Relaxed structures from a DFT study of these cases:
- (1-ethyl-1,4-cyclohexadiene)(ethylbenzene)ruthenium adsorbed on a full inhibitor layer of aniline (bound by aniline → C6H6N* + ½ H2; 4.5 per nm²) on bare TiN(100)
- the reaction Ru(PhEt)(Et-chd) → Ru(PhEt)* + Et-chd* (Ru(PhEt)(Et-chd) = (1-ethyl-1,4-cyclohexadiene)(ethylbenzene)ruthenium) at a full inhibitor layer of aniline (bound by aniline → C6H6N* + ½ H2; 4.5 per nm²) on bare TiN(100)
- the reaction [C6H6N]* + Ru(PhEt)(Et-chd) → [C6H6N]Ru(PhEt)* + Et-chd (Ru(PhEt)(Et-chd) = (1-ethyl-1,4-cyclohexadiene)(ethylbenzene)ruthenium) at a full inhibitor layer of aniline (bound by aniline → C6H6N* + ½ H2; 4.5 per nm²) on bare TiN(100)
- (1-ethyl-1,4-cyclohexadiene)(ethylbenzene)ruthenium adsorbed on a full inhibitor layer of aniline (bound by aniline → C6H6N* + ½ H2; 4.5 per nm²), less one molecule per cell, on bare TiN(100)
- the reaction [C6H6N]* + Ru(PhEt)(Et-chd) → [C6H6N]Ru(PhEt)* + Et-chd (Ru(PhEt)(Et-chd) = (1-ethyl-1,4-cyclohexadiene)(ethylbenzene)ruthenium) at a full inhibitor layer of aniline (bound by aniline → C6H6N* + ½ H2; 4.5 per nm²), less one molecule per cell, on bare TiN(100)
- the reaction Ru(PhEt)(Et-chd) → Ru(PhEt)* + Et-chd* (Ru(PhEt)(Et-chd) = (1-ethyl-1,4-cyclohexadiene)(ethylbenzene)ruthenium) at a full inhibitor layer of aniline (bound by aniline → C6H6N* + ½ H2; 4.5 per nm²), less one molecule per cell, on bare TiN(100)

They can include metastable forms and reference structures, such as a clean host or a free molecule. Learned potentials proposed many of the starting structures, and made any amorphous part.

A slab (C58H64N87RuTi80), relaxed in r2SCAN+rVV10 with the first 80 atoms held:
290
Lattice="13.3585 0 0 0 13.3585 0 0 0 30" pbc="T T F"
N 0 0 6
N 6.679 0 6
Ti 4.676 0.668 6
Ti 11.355 0.668 6
N 2.672 1.336 6
N 9.351 1.336 6
Ti 0.668 2.004 6
Ti 7.347 2.004 6
N 5.343 2.672 6
N 12.023 2.672 6
Ti 3.34 3.34 6
Ti 10.019 3.34 6
N 1.336 4.008 6
N 8.015 4.008 6
Ti 6.011 4.676 6
Ti 12.691 4.676 6
N 4.008 5.343 6
N 10.687 5.343 6
Ti 2.004 6.011 6
Ti 8.683 6.011 6
N 0 6.679 6
N 6.679 6.679 6
Ti 4.676 7.347 6
Ti 11.355 7.347 6
N 2.672 8.015 6
N 9.351 8.015 6
Ti 0.668 8.683 6
Ti 7.347 8.683 6
N 5.343 9.351 6
N 12.023 9.351 6
Ti 3.34 10.019 6
Ti 10.019 10.019 6
N 1.336 10.687 6
N 8.015 10.687 6
Ti 6.011 11.355 6
Ti 12.691 11.355 6
N 4.008 12.023 6
N 10.687 12.023 6
Ti 2.004 12.691 6
Ti 8.683 12.691 6
Ti 0 0 8.112
Ti 6.679 0 8.112
N 4.676 0.668 8.112
N 11.355 0.668 8.112
Ti 2.672 1.336 8.112
Ti 9.351 1.336 8.112
N 0.668 2.004 8.112
N 7.347 2.004 8.112
Ti 5.343 2.672 8.112
Ti 12.023 2.672 8.112
N 3.34 3.34 8.112
N 10.019 3.34 8.112
Ti 1.336 4.008 8.112
Ti 8.015 4.008 8.112
N 6.011 4.676 8.112
N 12.691 4.676 8.112
Ti 4.008 5.343 8.112
Ti 10.687 5.343 8.112
N 2.004 6.011 8.112
N 8.683 6.011 8.112
Ti 0 6.679 8.112
Ti 6.679 6.679 8.112
N 4.676 7.347 8.112
N 11.355 7.347 8.112
Ti 2.672 8.015 8.112
Ti 9.351 8.015 8.112
N 0.668 8.683 8.112
N 7.347 8.683 8.112
Ti 5.343 9.351 8.112
Ti 12.023 9.351 8.112
N 3.34 10.019 8.112
N 10.019 10.019 8.112
Ti 1.336 10.687 8.112
Ti 8.015 10.687 8.112
N 6.011 11.355 8.112
N 12.691 11.355 8.112
Ti 4.008 12.023 8.112
Ti 10.687 12.023 8.112
N 2.004 12.691 8.112
N 8.683 12.691 8.112
N 0.001 0.003 10.245
Ti 4.7 0.659 10.239
Ti 11.36 0.661 10.239
N 9.353 1.331 10.24
Ti 0.674 2.014 10.223
Ti 7.35 2.001 10.24
N 5.341 2.678 10.249
N 12.016 2.673 10.242
Ti 3.325 3.344 10.249
Ti 9.992 3.348 10.229
Ti 6.052 4.686 10.236
Ti 12.709 4.675 10.23
N 4.01 5.34 10.247
N 10.68 5.342 10.237
Ti 1.971 6.01 10.223
Ti 8.637 5.996 10.22
N 13.355 6.685 10.239
Ti 4.708 7.326 10.215
Ti 11.373 7.332 10.219
N 2.681 8.011 10.23
N 9.355 8.007 10.237
Ti 0.669 8.692 10.206
Ti 7.346 8.672 10.224
N 5.339 9.356 10.235
N 12.014 9.355 10.228
Ti 3.312 10.039 10.221
Ti 9.985 10.043 10.214
Ti 6.056 11.363 10.233
Ti 12.731 11.35 10.23
N 4.014 12.024 10.246
N 10.687 12.025 10.242
Ti 1.989 12.687 10.24
Ti 8.644 12.689 10.233
N 6.675 0.005 10.264
N 2.679 1.333 10.253
N 1.336 4.01 10.256
N 8.016 3.998 10.263
N 6.677 6.678 10.274
N 1.339 10.688 10.254
N 8.015 10.681 10.259
Ti 5.344 2.674 12.246
Ti 3.999 5.346 12.233
Ti 10.688 5.354 12.23
Ti 2.666 8.012 12.206
Ti 9.355 8.008 12.218
Ti 5.344 9.336 12.205
Ti 12.02 9.35 12.201
Ti 3.997 12.03 12.243
Ti 10.692 12.035 12.236
Ti 9.366 1.346 12.255
Ti 2.65 1.365 12.27
N 0.667 2.002 12.288
N 7.339 2.004 12.318
Ti 12.033 2.644 12.253
N 10.038 3.331 12.338
Ti 1.33 4.059 12.348
N 12.66 4.687 12.324
N 2.013 6.028 12.342
N 8.694 6.01 12.326
N 4.656 7.348 12.342
N 11.344 7.361 12.339
N 0.669 8.685 12.281
N 7.35 8.679 12.291
N 3.351 10.002 12.331
N 10.029 10.001 12.313
N 6.004 11.325 12.35
N 2.015 12.684 12.35
N 8.698 12.684 12.35
Ti 0.01 13.347 12.286
N 4.662 0.671 12.361
N 11.351 0.661 12.359
N 3.34 3.353 12.407
N 6.004 4.688 12.395
Ti 13.347 6.698 12.357
N 12.681 11.345 12.377
Ti 8.039 3.992 12.52
Ti 1.359 10.664 12.479
Ti 8.056 10.673 12.472
Ti 6.648 13.356 12.523
Ti 6.669 6.655 12.553
H 8.687 1.34 14.27
H 10.782 10.875 14.261
H 13.122 4.637 14.415
H 7.149 8.028 14.433
H 3.983 10.744 14.394
N 8.148 3.947 14.504
H 11.311 5.37 14.531
N 0.114 7.032 14.54
N 6.794 7.077 14.538
N 1.328 10.482 14.52
N 8.127 10.534 14.529
N 6.663 13.29 14.499
H 5.047 2.083 14.603
H 0.548 7.955 14.566
N 0.698 4.349 14.68
H 3.839 7.168 14.831
H 7.276 12.515 14.754
H 7.839 4.837 14.882
H 0.381 10.354 14.869
H 7.21 10.361 14.934
C 12.762 2.342 15.031
C 0.642 3.005 14.995
C 0.536 0.209 15.087
H 11.764 0.453 15.086
C 12.723 0.95 15.067
C 1.826 2.246 15.145
H 11.834 2.914 15.068
H 0.509 12.491 15.102
C 1.774 0.869 15.187
C 9.063 1.807 15.179
H 2.779 2.757 15.175
H 3.858 4.693 15.176
C 11.247 6.209 15.226
H 2.688 0.294 15.313
C 10.402 11.011 15.267
C 12.333 7.087 15.377
C 3.561 10.942 15.373
C 8.643 3.12 15.475
C 9.04 10.746 15.529
C 6.25 0.6 15.616
C 5.42 1.729 15.563
C 2.17 10.791 15.558
C 3.348 6.74 15.7
H 9.266 5.709 15.795
Ru 1.365 5.907 15.848
H 6.267 4.782 15.912
C 3.381 5.335 15.911
C 6.431 6.938 15.861
H 9.847 13.318 15.882
C 10.099 6.361 15.985
H 12.308 11.595 16.016
C 9.609 0.98 16.145
H 6.355 9.057 16.191
H 5.457 11.385 16.235
C 11.284 11.366 16.277
C 12.227 8.074 16.37
C 4.4 11.258 16.429
C 6.213 5.699 16.487
H 2.631 8.635 16.456
H 13.059 8.759 16.502
H 4.471 3.291 16.645
C 2.68 7.568 16.63
C 5.055 2.393 16.721
C 6.263 8.087 16.665
C 8.735 3.507 16.832
C 6.673 0.188 16.898
C 8.666 10.762 16.896
C 1.69 10.973 16.874
C 10.013 7.341 16.965
H 7.357 12.711 16.964
H 8.346 4.47 17.136
C 2.749 4.775 17.057
H 0.626 10.867 17.064
H 2.686 3.706 17.198
C 11.103 8.178 17.171
H 7.646 10.506 17.16
H 11.478 3.857 17.38
C 9.776 1.418 17.451
H 9.106 7.452 17.549
C 10.872 11.46 17.598
H 0.342 2.749 17.743
H 12.659 5.091 17.655
C 3.907 11.433 17.717
C 9.287 2.674 17.788
C 5.919 5.626 17.843
C 2.021 7.026 17.752
C 2.037 5.615 17.929
H 11.064 8.945 17.931
C 9.55 11.131 17.894
C 2.54 11.279 17.924
C 6.281 0.838 18.049
C 5.456 1.955 17.976
C 5.942 8.011 18.006
H 10.215 0.769 18.197
C 12.146 4.249 18.157
H 0.93 8.784 18.236
H 1.194 0.669 18.329
H 5.79 4.647 18.29
H 11.561 11.769 18.375
H 2.402 1.937 18.513
H 4.568 11.705 18.529
C 13.141 3.209 18.553
C 5.784 6.769 18.62
H 5.802 8.927 18.571
H 1.463 5.158 18.726
H 9.345 3.02 18.814
C 1.387 7.943 18.759
H 5.148 2.482 18.871
H 9.198 11.164 18.92
H 2.123 11.411 18.916
H 6.646 0.485 19.008
C 1.832 1.179 19.054
H 10.553 5.472 19.069
H 12.917 6.847 19.163
C 11.34 4.761 19.302
H 2.215 8.383 19.33
H 2.553 0.454 19.432
H 5.541 6.697 19.673
C 0.385 7.305 19.706
C 0.011 2.825 19.81
C 1.025 1.784 20.19
H 0.842 6.536 20.333
H 13.324 8.06 20.372
C 11.549 4.39 20.562
H 0.506 0.986 20.74
H 1.706 2.228 20.93
C 12.609 3.416 20.965
H 10.93 4.801 21.354
H 12.164 2.602 21.558
H 13.315 3.893 21.663

A slab (C58H64N87RuTi80, net moment 0.8 μB), relaxed in r2SCAN+rVV10 with the first 80 atoms held:
290
Lattice="13.3585 0 0 0 13.3585 0 0 0 30" pbc="T T F"
N 0 0 6
N 6.679 0 6
Ti 4.676 0.668 6
Ti 11.355 0.668 6
N 2.672 1.336 6
N 9.351 1.336 6
Ti 0.668 2.004 6
Ti 7.347 2.004 6
N 5.343 2.672 6
N 12.023 2.672 6
Ti 3.34 3.34 6
Ti 10.019 3.34 6
N 1.336 4.008 6
N 8.015 4.008 6
Ti 6.011 4.676 6
Ti 12.691 4.676 6
N 4.008 5.343 6
N 10.687 5.343 6
Ti 2.004 6.011 6
Ti 8.683 6.011 6
N 0 6.679 6
N 6.679 6.679 6
Ti 4.676 7.347 6
Ti 11.355 7.347 6
N 2.672 8.015 6
N 9.351 8.015 6
Ti 0.668 8.683 6
Ti 7.347 8.683 6
N 5.343 9.351 6
N 12.023 9.351 6
Ti 3.34 10.019 6
Ti 10.019 10.019 6
N 1.336 10.687 6
N 8.015 10.687 6
Ti 6.011 11.355 6
Ti 12.691 11.355 6
N 4.008 12.023 6
N 10.687 12.023 6
Ti 2.004 12.691 6
Ti 8.683 12.691 6
Ti 0 0 8.112
Ti 6.679 0 8.112
N 4.676 0.668 8.112
N 11.355 0.668 8.112
Ti 2.672 1.336 8.112
Ti 9.351 1.336 8.112
N 0.668 2.004 8.112
N 7.347 2.004 8.112
Ti 5.343 2.672 8.112
Ti 12.023 2.672 8.112
N 3.34 3.34 8.112
N 10.019 3.34 8.112
Ti 1.336 4.008 8.112
Ti 8.015 4.008 8.112
N 6.011 4.676 8.112
N 12.691 4.676 8.112
Ti 4.008 5.343 8.112
Ti 10.687 5.343 8.112
N 2.004 6.011 8.112
N 8.683 6.011 8.112
Ti 0 6.679 8.112
Ti 6.679 6.679 8.112
N 4.676 7.347 8.112
N 11.355 7.347 8.112
Ti 2.672 8.015 8.112
Ti 9.351 8.015 8.112
N 0.668 8.683 8.112
N 7.347 8.683 8.112
Ti 5.343 9.351 8.112
Ti 12.023 9.351 8.112
N 3.34 10.019 8.112
N 10.019 10.019 8.112
Ti 1.336 10.687 8.112
Ti 8.015 10.687 8.112
N 6.011 11.355 8.112
N 12.691 11.355 8.112
Ti 4.008 12.023 8.112
Ti 10.687 12.023 8.112
N 2.004 12.691 8.112
N 8.683 12.691 8.112
N 0.001 0.003 10.246
Ti 4.699 0.66 10.24
Ti 11.36 0.661 10.24
N 9.354 1.331 10.24
Ti 0.675 2.014 10.222
Ti 7.35 2 10.239
N 5.34 2.679 10.25
N 12.016 2.674 10.243
Ti 9.992 3.349 10.231
Ti 6.051 4.688 10.238
Ti 12.71 4.676 10.229
N 4.009 5.34 10.249
N 10.68 5.341 10.238
Ti 1.97 6.01 10.219
Ti 8.636 5.997 10.22
N 13.355 6.685 10.241
Ti 4.708 7.325 10.216
Ti 11.372 7.331 10.215
N 2.682 8.01 10.234
N 9.355 8.007 10.237
Ti 0.67 8.69 10.208
Ti 7.346 8.67 10.225
N 5.339 9.356 10.235
N 12.014 9.355 10.227
Ti 3.311 10.038 10.22
Ti 9.984 10.043 10.214
Ti 6.056 11.364 10.233
Ti 12.732 11.35 10.229
N 4.014 12.024 10.246
N 10.688 12.025 10.242
Ti 1.99 12.687 10.24
Ti 8.645 12.689 10.233
N 6.675 0.005 10.264
N 2.679 1.333 10.254
Ti 3.322 3.345 10.25
N 1.336 4.009 10.255
N 8.015 3.998 10.262
N 6.677 6.678 10.274
N 1.339 10.687 10.253
N 8.014 10.681 10.259
Ti 5.342 2.673 12.247
Ti 3.997 5.346 12.24
Ti 10.688 5.354 12.235
Ti 2.664 8.007 12.215
Ti 9.356 8.008 12.219
Ti 5.345 9.335 12.205
Ti 12.021 9.351 12.201
Ti 3.998 12.031 12.245
Ti 10.692 12.035 12.237
Ti 9.367 1.346 12.259
Ti 2.648 1.368 12.276
N 0.665 2.001 12.281
N 7.337 2.002 12.313
Ti 12.032 2.642 12.254
N 10.038 3.332 12.338
N 12.658 4.689 12.318
N 2.01 6.027 12.33
N 8.694 6.01 12.324
N 4.659 7.348 12.339
N 11.344 7.362 12.326
N 0.669 8.685 12.282
N 7.35 8.679 12.292
N 3.353 10.001 12.325
N 10.029 10 12.31
N 2.016 12.681 12.345
N 8.699 12.684 12.348
Ti 0.01 13.344 12.29
N 4.661 0.672 12.362
N 11.352 0.661 12.358
N 3.339 3.354 12.403
Ti 1.328 4.062 12.364
N 6.004 4.69 12.399
Ti 13.341 6.701 12.374
N 6.005 11.325 12.351
N 12.683 11.344 12.376
Ti 6.648 0 12.528
Ti 8.037 3.989 12.519
Ti 1.362 10.66 12.484
Ti 8.057 10.674 12.477
Ti 6.672 6.655 12.579
H 10.797 10.863 14.247
H 8.675 1.314 14.256
H 13.135 4.619 14.44
H 7.149 8.034 14.416
H 4.014 10.761 14.368
N 8.146 3.919 14.495
H 11.271 5.353 14.502
N 0.062 7.034 14.531
N 6.805 7.082 14.55
N 1.356 10.482 14.513
N 8.138 10.545 14.527
N 6.666 13.302 14.498
H 5.098 2.134 14.633
N 0.727 4.319 14.63
H 0.5 7.953 14.58
H 7.271 12.519 14.747
H 4.074 7.205 14.819
H 7.824 4.799 14.882
H 0.418 10.327 14.876
H 7.224 10.374 14.938
C 12.795 2.321 15.02
C 0.673 2.984 14.962
C 0.574 0.191 15.054
H 11.803 0.428 15.088
C 1.814 0.853 15.144
C 12.759 0.929 15.055
C 9.09 1.786 15.146
C 1.864 2.23 15.103
H 2.812 2.749 15.138
H 11.867 2.893 15.074
H 0.547 12.473 15.073
H 4.088 4.717 15.167
C 11.185 6.212 15.172
H 2.728 0.278 15.269
C 12.264 7.093 15.335
C 3.592 10.975 15.345
C 10.421 11.009 15.253
C 8.676 3.098 15.455
C 2.205 10.81 15.541
C 9.06 10.756 15.522
C 6.285 0.623 15.623
C 5.478 1.768 15.586
C 3.522 6.765 15.642
H 9.195 5.714 15.71
Ru 1.504 5.91 15.692
H 9.886 13.297 15.831
C 3.546 5.363 15.854
C 10.024 6.367 15.912
C 6.506 6.969 15.895
H 6.391 4.813 16.013
H 12.338 11.573 15.99
C 9.658 0.959 16.098
H 6.366 9.092 16.163
H 5.49 11.438 16.191
C 12.142 8.078 16.324
H 2.721 8.642 16.341
C 11.312 11.357 16.257
C 4.435 11.306 16.393
C 2.772 7.576 16.52
H 12.975 8.757 16.478
C 6.345 5.745 16.562
H 4.585 3.35 16.693
C 6.327 8.134 16.668
C 5.151 2.439 16.753
C 8.808 3.488 16.807
C 6.725 0.201 16.895
C 9.921 7.342 16.893
C 8.69 10.784 16.889
C 1.731 11.002 16.857
H 7.394 12.711 16.946
C 2.838 4.807 16.956
H 2.775 3.738 17.097
H 8.437 4.453 17.122
C 11.009 8.177 17.114
H 0.67 10.884 17.053
H 7.67 10.537 17.159
H 11.544 3.872 17.328
C 9.862 1.398 17.398
H 9.009 7.448 17.469
H 12.721 5.113 17.585
C 2.079 7.038 17.633
C 10.907 11.46 17.579
C 9.386 2.656 17.748
H 0.433 2.801 17.708
C 3.947 11.492 17.681
C 2.109 5.64 17.831
C 6.089 5.701 17.927
H 10.965 8.936 17.881
C 9.582 11.148 17.881
C 2.583 11.326 17.898
C 5.569 1.991 17.998
C 6.049 8.089 18.02
H 10.321 0.751 18.133
C 6.372 0.858 18.055
C 12.211 4.279 18.099
H 1.009 8.819 18.075
H 1.312 0.738 18.296
H 5.994 4.731 18.403
H 11.603 11.76 18.353
H 2.487 2.033 18.506
C 13.21 3.249 18.509
H 4.612 11.776 18.486
H 1.54 5.183 18.631
C 1.424 7.968 18.616
H 5.895 9.016 18.563
C 5.945 6.863 18.673
H 9.476 3.004 18.77
H 5.289 2.524 18.898
H 12.903 6.94 18.941
H 9.235 11.189 18.909
H 2.172 11.459 18.892
H 6.749 0.497 19.006
C 1.927 1.258 19.034
H 10.624 5.522 18.995
C 11.4 4.8 19.236
H 2.236 8.392 19.223
H 2.658 0.546 19.418
C 0.367 7.358 19.52
H 5.737 6.816 19.735
C 0.064 2.864 19.768
C 1.091 1.84 20.161
H 0.768 6.563 20.151
H 13.311 8.12 20.182
C 11.591 4.426 20.498
H 0.579 1.029 20.698
H 1.752 2.293 20.913
C 12.638 3.443 20.913
H 10.969 4.845 21.284
H 12.179 2.625 21.488
H 13.331 3.911 21.63

A slab (C50H52N87RuTi80), relaxed in r2SCAN+rVV10 with the first 80 atoms held:
270
Lattice="13.3585 0 0 0 13.3585 0 0 0 30" pbc="T T F"
N 0 0 6
N 6.679 0 6
Ti 4.676 0.668 6
Ti 11.355 0.668 6
N 2.672 1.336 6
N 9.351 1.336 6
Ti 0.668 2.004 6
Ti 7.347 2.004 6
N 5.343 2.672 6
N 12.023 2.672 6
Ti 3.34 3.34 6
Ti 10.019 3.34 6
N 1.336 4.008 6
N 8.015 4.008 6
Ti 6.011 4.676 6
Ti 12.691 4.676 6
N 4.008 5.343 6
N 10.687 5.343 6
Ti 2.004 6.011 6
Ti 8.683 6.011 6
N 0 6.679 6
N 6.679 6.679 6
Ti 4.676 7.347 6
Ti 11.355 7.347 6
N 2.672 8.015 6
N 9.351 8.015 6
Ti 0.668 8.683 6
Ti 7.347 8.683 6
N 5.343 9.351 6
N 12.023 9.351 6
Ti 3.34 10.019 6
Ti 10.019 10.019 6
N 1.336 10.687 6
N 8.015 10.687 6
Ti 6.011 11.355 6
Ti 12.691 11.355 6
N 4.008 12.023 6
N 10.687 12.023 6
Ti 2.004 12.691 6
Ti 8.683 12.691 6
Ti 0 0 8.112
Ti 6.679 0 8.112
N 4.676 0.668 8.112
N 11.355 0.668 8.112
Ti 2.672 1.336 8.112
Ti 9.351 1.336 8.112
N 0.668 2.004 8.112
N 7.347 2.004 8.112
Ti 5.343 2.672 8.112
Ti 12.023 2.672 8.112
N 3.34 3.34 8.112
N 10.019 3.34 8.112
Ti 1.336 4.008 8.112
Ti 8.015 4.008 8.112
N 6.011 4.676 8.112
N 12.691 4.676 8.112
Ti 4.008 5.343 8.112
Ti 10.687 5.343 8.112
N 2.004 6.011 8.112
N 8.683 6.011 8.112
Ti 0 6.679 8.112
Ti 6.679 6.679 8.112
N 4.676 7.347 8.112
N 11.355 7.347 8.112
Ti 2.672 8.015 8.112
Ti 9.351 8.015 8.112
N 0.668 8.683 8.112
N 7.347 8.683 8.112
Ti 5.343 9.351 8.112
Ti 12.023 9.351 8.112
N 3.34 10.019 8.112
N 10.019 10.019 8.112
Ti 1.336 10.687 8.112
Ti 8.015 10.687 8.112
N 6.011 11.355 8.112
N 12.691 11.355 8.112
Ti 4.008 12.023 8.112
Ti 10.687 12.023 8.112
N 2.004 12.691 8.112
N 8.683 12.691 8.112
N 0 0.003 10.246
Ti 4.698 0.66 10.239
Ti 11.359 0.66 10.24
N 9.353 1.331 10.246
Ti 0.675 2.012 10.222
Ti 7.35 2 10.242
N 5.341 2.678 10.249
N 12.016 2.672 10.242
Ti 3.324 3.343 10.25
Ti 9.992 3.346 10.226
Ti 6.05 4.687 10.236
Ti 12.71 4.675 10.229
N 4.009 5.34 10.248
N 10.68 5.341 10.234
Ti 1.971 6.009 10.223
Ti 8.636 5.998 10.217
N 13.356 6.684 10.239
Ti 4.708 7.326 10.215
Ti 11.374 7.333 10.216
N 2.682 8.011 10.231
N 9.355 8.008 10.237
Ti 0.67 8.691 10.207
Ti 7.347 8.673 10.224
N 5.339 9.356 10.235
N 12.014 9.355 10.228
Ti 3.312 10.039 10.22
Ti 9.985 10.043 10.214
Ti 6.056 11.364 10.233
Ti 12.731 11.35 10.232
N 4.014 12.024 10.246
N 10.687 12.025 10.243
Ti 1.989 12.686 10.241
Ti 8.645 12.69 10.234
N 6.675 0.005 10.266
N 2.679 1.332 10.253
N 1.336 4.009 10.255
N 8.015 3.998 10.261
N 6.677 6.679 10.274
N 1.339 10.687 10.256
N 8.015 10.682 10.26
Ti 12.031 2.644 12.25
Ti 5.342 2.675 12.246
Ti 3.999 5.347 12.236
Ti 10.689 5.352 12.222
Ti 2.667 8.011 12.207
Ti 9.357 8.008 12.219
Ti 5.344 9.336 12.205
Ti 12.021 9.35 12.202
Ti 3.997 12.029 12.243
Ti 10.691 12.034 12.237
Ti 9.364 1.346 12.267
Ti 2.649 1.364 12.274
N 0.665 2.001 12.284
N 7.337 2.008 12.325
N 10.04 3.33 12.326
Ti 1.33 4.056 12.348
N 12.659 4.686 12.326
N 2.013 6.027 12.343
N 8.695 6.015 12.319
N 4.657 7.349 12.345
N 11.347 7.361 12.331
N 0.668 8.682 12.28
N 7.35 8.68 12.29
N 3.353 10.002 12.332
N 10.031 10.001 12.313
N 2.016 12.679 12.348
Ti 0.01 13.345 12.289
N 4.661 0.672 12.362
N 11.351 0.661 12.359
N 3.34 3.353 12.405
N 6.004 4.688 12.396
Ti 13.346 6.694 12.359
N 6.004 11.326 12.351
N 12.682 11.344 12.379
N 8.699 12.684 12.351
Ti 8.039 4 12.509
Ti 1.361 10.658 12.484
Ti 8.057 10.673 12.473
Ti 6.645 13.357 12.523
Ti 6.672 6.657 12.554
H 8.565 1.395 14.308
H 10.784 10.901 14.272
H 13.116 4.597 14.427
H 7.112 8.048 14.419
H 3.987 10.725 14.422
N 8.241 4.019 14.486
H 11.192 5.533 14.52
N 0.14 7.006 14.541
N 6.801 7.084 14.538
N 1.334 10.44 14.528
N 8.126 10.526 14.527
N 6.662 13.287 14.499
H 5.16 2.164 14.645
H 0.615 7.908 14.558
N 0.698 4.308 14.676
H 7.241 12.483 14.743
H 8.029 4.942 14.848
H 0.387 10.298 14.871
H 7.216 10.324 14.932
C 12.787 2.294 15.044
C 0.66 2.962 14.989
H 3.903 7.187 14.96
C 0.577 0.168 15.053
H 11.804 0.397 15.082
C 1.813 0.836 15.142
C 12.759 0.901 15.057
C 9.09 1.857 15.144
C 1.855 2.214 15.111
H 2.804 2.733 15.129
H 11.858 2.862 15.105
H 0.556 12.45 15.057
H 3.982 4.704 15.233
C 11.199 6.376 15.212
H 2.731 0.265 15.251
C 10.394 11.032 15.275
C 8.823 3.212 15.424
C 12.363 7.141 15.379
C 3.557 10.917 15.399
C 9.036 10.746 15.529
C 6.298 0.61 15.626
C 5.525 1.78 15.597
C 2.166 10.749 15.574
H 9.144 6.139 15.72
Ru 1.41 5.842 15.81
C 3.385 6.719 15.792
C 10.06 6.658 15.947
C 6.466 6.943 15.87
H 9.784 13.334 15.852
H 6.482 4.782 15.963
C 3.444 5.307 15.959
H 12.289 11.636 16.039
C 9.678 1.026 16.082
H 6.213 9.057 16.158
H 5.439 11.405 16.269
C 11.264 11.398 16.29
C 12.354 8.111 16.393
C 6.357 5.702 16.522
H 13.251 8.701 16.538
C 4.382 11.26 16.457
H 2.592 8.572 16.58
H 4.683 3.384 16.712
C 9.155 3.662 16.723
C 2.654 7.499 16.715
C 6.218 8.092 16.653
C 5.221 2.456 16.767
C 6.732 0.172 16.896
C 8.654 10.747 16.893
C 1.674 10.932 16.887
H 7.378 12.664 16.941
C 2.764 4.688 17.045
H 8.892 4.666 17.023
C 10.075 7.604 16.963
H 2.738 3.613 17.145
H 7.639 10.463 17.149
H 0.609 10.818 17.068
C 11.252 8.299 17.207
C 10.079 1.511 17.319
H 9.179 7.795 17.542
C 9.787 2.835 17.634
C 10.841 11.486 17.608
C 3.877 11.446 17.738
C 1.93 6.895 17.762
C 1.968 5.477 17.895
C 6.092 5.635 17.884
C 9.524 11.129 17.897
C 2.511 11.271 17.939
H 10.555 0.857 18.036
C 5.632 1.992 18.009
C 5.928 8.018 18.002
H 11.296 9.031 18.001
C 6.403 0.836 18.059
H 6.052 4.659 18.354
H 0.935 8.684 18.367
H 11.521 11.796 18.392
H 4.528 11.745 18.55
H 10.035 3.228 18.614
C 5.88 6.781 18.641
H 5.723 8.931 18.55
H 1.358 5 18.653
C 1.204 7.714 18.785
H 5.372 2.529 18.913
H 9.168 11.15 18.922
H 2.085 11.413 18.927
H 6.772 0.461 19.007
H 0.277 7.212 19.075
H 5.668 6.713 19.701
H 3.013 8.461 19.716
C 2.104 7.929 20.005
H 2.4 6.977 20.45
H 1.588 8.517 20.766
